Relaxed crystal structures

LaCuO3 (Pm-3m), relaxed in PBE:
{"group": "Pm-3m", "cell": {"a": 3.874}, "sites": [["La", "1a", 0, 0, 0], ["Cu", "1b", 0.5, 0.5, 0.5], ["O", "3c", 0, 0.5, 0.5]]}

Li3CuO2(O2)2 (C2/m), relaxed in PBE:
{"group": "C2/m", "cell": {"a": 5.648, "b": 2.807, "c": 13.013, "beta": 111.85}, "sites": [["Cu", "2a", 0, 0, 0], ["Li", "2c", 0, 0, 0.5], ["Li", "4i", 0.3974, 0, 0.1974], ["O", "4i", 0.6151, 0, 0.1023], ["O", "4i", 0.1554, 0, 0.2972], ["O", "4i", 0.2434, 0, 0.4066]]}

Li2CuO5 (Amm2), relaxed in PBE:
{"group": "Amm2", "cell": {"a": 9.488, "b": 2.749, "c": 6.128}, "sites": [["Cu", "2a", 0, 0, 0], ["O", "4c", 0.1324, 0, 0.5031], ["Li", "4c", 0.2487, 0, 0.2158], ["O", "4c", 0.3803, 0, 0.8565], ["O", "2b", 0.5, 0, 0.7383]]}

Li5Cu2O4(O2)4 (P2/m), relaxed in PBE:
{"group": "P2/m", "cell": {"a": 5.799, "b": 2.805, "c": 13.548, "beta": 114.68}, "sites": [["Cu", "1a", 0, 0, 0], ["Cu", "1e", 0.5, 0.5, 0], ["Li", "1c", 0, 0, 0.5], ["Li", "2m", 0.4192, 0, 0.1876], ["Li", "2n", 0.9085, 0.5, 0.1858], ["O", "2m", 0.6285, 0, 0.1007], ["O", "2n", 0.1294, 0.5, 0.1025], ["O", "2m", 0.1419, 0, 0.2983], ["O", "2n", 0.6748, 0.5, 0.2902], ["O", "2m", 0.2233, 0, 0.4007], ["O", "2n", 0.7844, 0.5, 0.3955]]}

Li5Cu2O7(O2)3 (P1), relaxed in PBE:
{"group": "P1", "cell": {"a": 5.565, "b": 6.653, "c": 13.145, "alpha": 81.47, "beta": 89.99, "gamma": 65.41}, "sites": [["Li", "1a", 0, 0, 0], ["Li", "1a", 0.0102, 0.4774, 0.0088], ["Li", "1a", 0.3228, 0.3541, 0.3525], ["Li", "1a", 0.3394, 0.8194, 0.3448], ["Li", "1a", 0.3981, 0.1947, 0.7001], ["Li", "1a", 0.4982, 0.9995, 0.9999], ["Li", "1a", 0.508, 0.4816, 0.0003], ["Li", "1a", 0.818, 0.3563, 0.3535], ["Li", "1a", 0.8414, 0.8124, 0.3466], ["Li", "1a", 0.9022, 0.1996, 0.6988], ["Cu", "1a", 0.4136, 0.6698, 0.1646], ["Cu", "1a", 0.419, 0.1601, 0.1827], ["Cu", "1a", 0.9126, 0.6719, 0.165], ["Cu", "1a", 0.9179, 0.1603, 0.1828], ["O", "1a", 0.0069, 0.4898, 0.4387], ["O", "1a", 0.0204, 0.4681, 0.5433], ["O", "1a", 0.1258, 0.2517, 0.59], ["O", "1a", 0.1634, 0.6718, 0.0673], ["O", "1a", 0.1659, 0.6675, 0.2613], ["O", "1a", 0.1675, 0.1623, 0.0861], ["O", "1a", 0.1728, 0.1515, 0.2811], ["O", "1a", 0.2112, 0.434, 0.7974], ["O", "1a", 0.2503, 0.9947, 0.7884], ["O", "1a", 0.2635, 0.3855, 0.8944], ["O", "1a", 0.2761, 0.9439, 0.8865], ["O", "1a", 0.488, 0.5135, 0.4403], ["O", "1a", 0.4897, 0.4992, 0.5448], ["O", "1a", 0.5779, 0.9302, 0.47], ["O", "1a", 0.6024, 0.2866, 0.5943], ["O", "1a", 0.6276, 0.8658, 0.5637], ["O", "1a", 0.6621, 0.6716, 0.0673], ["O", "1a", 0.6633, 0.1705, 0.0836], ["O", "1a", 0.6637, 0.6669, 0.2616], ["O", "1a", 0.6697, 0.1572, 0.2796], ["O", "1a", 0.7269, 0.0456, 0.7907], ["O", "1a", 0.7532, 0.9924, 0.8901], ["O", "1a", 0.8482, 0.3866, 0.8943], ["O", "1a", 0.8527, 0.4353, 0.7973], ["O", "1a", 0.982, 0.9342, 0.4715], ["O", "1a", 0.9922, 0.8728, 0.565]]}
